Relaxed crystal structures

KNa2BiF6 (Pmn21), relaxed in r2SCAN+rVV10:
{"group": "Pmn2_1", "cell": {"a": 3.631, "b": 6.411, "c": 11.552}, "sites": [["Bi", "2a", 0, 0.1598, 0.826], ["K", "2a", 0, 0.664, 0.6549], ["Na", "2a", 0, 0.8883, 0.0597], ["Na", "2a", 0, 0.3783, 0.4286], ["F", "2a", 0, 0.032, 0.2266], ["F", "2a", 0, 0.6016, 0.2851], ["F", "2a", 0, 0.9177, 0.461], ["F", "2a", 0, 0.401, 0.9779], ["F", "2a", 0, 0.8045, 0.8753], ["F", "2a", 0, 0.2636, 0.6223]]}

KNa2BiF6 (Pc), relaxed in r2SCAN+rVV10:
{"group": "Pn", "cell": {"a": 3.65, "b": 6.403, "c": 11.549, "beta": 90.06}, "sites": [["Bi", "2a", 0.04, 0.16, 0.826], ["K", "2a", 0.0044, 0.6644, 0.6544], ["Na", "2a", 0.0131, 0.8862, 0.06], ["Na", "2a", 0.0124, 0.3773, 0.428], ["F", "2a", -0.0003, 0.0325, 0.2263], ["F", "2a", 0.0046, 0.6012, 0.2847], ["F", "2a", -0.0005, 0.9178, 0.461], ["F", "2a", 0.0125, 0.4015, 0.9777], ["F", "2a", 0.0101, 0.8046, 0.8752], ["F", "2a", 0.0134, 0.264, 0.6218]]}

KNa2BiF6 (Pmn21), relaxed in r2SCAN:
{"group": "Pmn2_1", "cell": {"a": 3.652, "b": 6.466, "c": 11.614}, "sites": [["Bi", "2a", 0, 0.1593, 0.826], ["K", "2a", 0, 0.6644, 0.6537], ["Na", "2a", 0, 0.8854, 0.0602], ["Na", "2a", 0, 0.3779, 0.4268], ["F", "2a", 0, 0.0311, 0.226], ["F", "2a", 0, 0.6046, 0.2856], ["F", "2a", 0, 0.9172, 0.4597], ["F", "2a", 0, 0.3996, 0.9758], ["F", "2a", 0, 0.8057, 0.8755], ["F", "2a", 0, 0.2651, 0.6218]]}

Na2LiBiF6 (Pmn21), relaxed in r2SCAN+rVV10:
{"group": "Pmn2_1", "cell": {"a": 3.603, "b": 6.572, "c": 10.86}, "sites": [["Bi", "2a", 0, 0.2129, 0.826], ["Na", "2a", 0, 0.5661, 0.5993], ["Li", "2a", 0, 0.8505, 0.0773], ["Na", "2a", 0, 0.285, 0.3816], ["F", "2a", 0, 0.9833, 0.2323], ["F", "2a", 0, 0.5357, 0.2413], ["F", "2a", 0, 0.809, 0.4602], ["F", "2a", 0, 0.4941, 0.9573], ["F", "2a", 0, 0.9052, 0.9092], ["F", "2a", 0, 0.2315, 0.5958]]}

KNa2BiF6 (R3), relaxed in r2SCAN+rVV10:
{"group": "R3", "cell": {"a": 6.055, "c": 14.731}, "sites": [["Bi", "3a", 0, 0, 0], ["K", "3a", 0, 0, 0.259], ["Na", "3a", 0, 0, 0.4908], ["Na", "3a", 0, 0, 0.7765], ["F", "9b", 0.0359, 0.3679, 0.0596], ["F", "9b", 0.2904, 0.2287, 0.8967]]}

KNa2BiF6 (Pmn21), relaxed in r2SCAN+rVV10:
{"group": "Pmn2_1", "cell": {"a": 8.199, "b": 6.228, "c": 5.703}, "sites": [["Bi", "2a", 0, 0.8444, 0.985], ["K", "2a", 0, 0.3164, 0.5411], ["Na", "4b", 0.7504, 0.7303, 0.5175], ["F", "2a", 0, 0.1868, 0.1211], ["F", "2a", 0, 0.7124, 0.362], ["F", "4b", 0.8185, 0.0207, 0.7432], ["F", "4b", 0.8216, 0.5864, 0.864]]}
